Relaxed structures: Mo(110) on MgO(110) (rock salt structure)

The metal film is strained to fit the substrate, and the learned potential PET-MAD placed it. DFT then relaxed the substrate's upper half and the film's two nearest planes, with the rest of the film rigid.

The substrate's slab alone (36 Mg and 36 O atoms), relaxed in r2SCAN+rVV10:
72
Lattice="2.9665 4.1952 0 -11.8659 8.3904 0 0 0 27.437" pbc="T T F"
O -2.969 2.1 5.5
O -0.003 2.1 5.5
O -8.902 6.295 5.5
O -5.936 6.295 5.5
O -2.969 6.295 5.5
O -8.902 10.49 5.5
Mg -2.969 4.195 5.569
Mg -0.003 4.195 5.569
Mg 2.964 4.195 5.569
Mg -8.902 8.39 5.569
Mg -5.935 8.39 5.569
Mg -2.969 8.39 5.569
Mg -1.484 2.097 6.87
Mg 1.482 2.097 6.87
O -4.452 4.196 6.916
O -1.485 4.196 6.916
O 1.481 4.196 6.916
Mg -7.417 6.293 6.87
Mg -4.451 6.293 6.87
Mg -1.484 6.293 6.87
O -10.384 8.391 6.916
O -7.418 8.391 6.916
O -4.452 8.391 6.916
Mg -7.417 10.488 6.87
Mg 0 0 8.44
O -2.967 2.098 8.44
O 0 2.098 8.44
Mg -5.933 4.195 8.44
Mg -2.967 4.195 8.44
Mg 0 4.195 8.44
O -8.899 6.293 8.44
O -5.933 6.293 8.44
O -2.967 6.293 8.44
Mg -8.899 8.39 8.44
Mg -5.933 8.39 8.44
O -8.899 10.488 8.44
Mg -1.484 2.098 9.87
Mg 1.482 2.098 9.87
O -4.451 4.195 9.888
O -1.484 4.195 9.888
O 1.482 4.195 9.888
Mg -7.417 6.293 9.87
Mg -4.451 6.293 9.87
Mg -1.484 6.293 9.87
O -10.384 8.39 9.888
O -7.417 8.39 9.888
O -4.451 8.39 9.888
Mg -7.417 10.488 9.87
O -0.002 2.098 11.402
O -5.934 6.293 11.402
O -2.968 6.293 11.402
O -0.002 6.293 11.402
O -8.901 10.488 11.402
O -5.934 10.488 11.402
Mg -2.968 4.195 11.456
Mg -0.002 4.195 11.456
Mg 2.965 4.195 11.456
Mg -8.901 8.39 11.456
Mg -5.934 8.39 11.456
Mg -2.968 8.39 11.456
Mg -1.485 2.098 12.739
Mg 1.482 2.098 12.739
Mg -7.418 6.293 12.739
Mg -4.451 6.293 12.739
Mg -1.485 6.293 12.739
Mg -7.418 10.488 12.739
O -4.451 4.195 12.82
O -1.485 4.195 12.82
O 1.482 4.195 12.82
O -10.384 8.39 12.82
O -7.418 8.39 12.82
O -4.451 8.39 12.82

The strained film alone (44 Mo atoms), relaxed in r2SCAN+rVV10:
44
Lattice="2.9665 4.1952 0 -11.8659 8.3904 0 0 0 27.437" pbc="T T F"
Mo -1.186 1.805 15.11
Mo -3.614 2.949 15.11
Mo 1.51 3.33 15.11
Mo -0.917 4.474 15.11
Mo -3.344 5.619 15.11
Mo -5.771 6.763 15.11
Mo -8.198 7.907 15.11
Mo -3.074 8.288 15.11
Mo -10.625 9.051 15.11
Mo -5.501 9.432 15.11
Mo -7.928 10.577 15.11
Mo 0.153 2.563 17.277
Mo -2.274 3.707 17.277
Mo 2.85 4.088 17.277
Mo -4.701 4.851 17.278
Mo 0.423 5.232 17.277
Mo -7.128 5.995 17.277
Mo -2.004 6.376 17.278
Mo -9.555 7.139 17.278
Mo -4.431 7.521 17.277
Mo -6.858 8.665 17.277
Mo -9.285 9.809 17.278
Mo -1.193 1.801 19.521
Mo -3.62 2.945 19.521
Mo 1.503 3.326 19.521
Mo -0.924 4.471 19.521
Mo -3.351 5.615 19.521
Mo -5.778 6.759 19.521
Mo -8.205 7.903 19.521
Mo -3.081 8.284 19.521
Mo -10.632 9.047 19.521
Mo -5.508 9.429 19.521
Mo -7.935 10.573 19.521
Mo 0.155 2.564 21.744
Mo -2.272 3.708 21.744
Mo 2.852 4.089 21.744
Mo -4.699 4.852 21.744
Mo 0.425 5.233 21.744
Mo -7.126 5.996 21.744
Mo -2.002 6.377 21.744
Mo -9.553 7.14 21.744
Mo -4.429 7.522 21.744
Mo -6.857 8.666 21.744
Mo -9.284 9.81 21.744
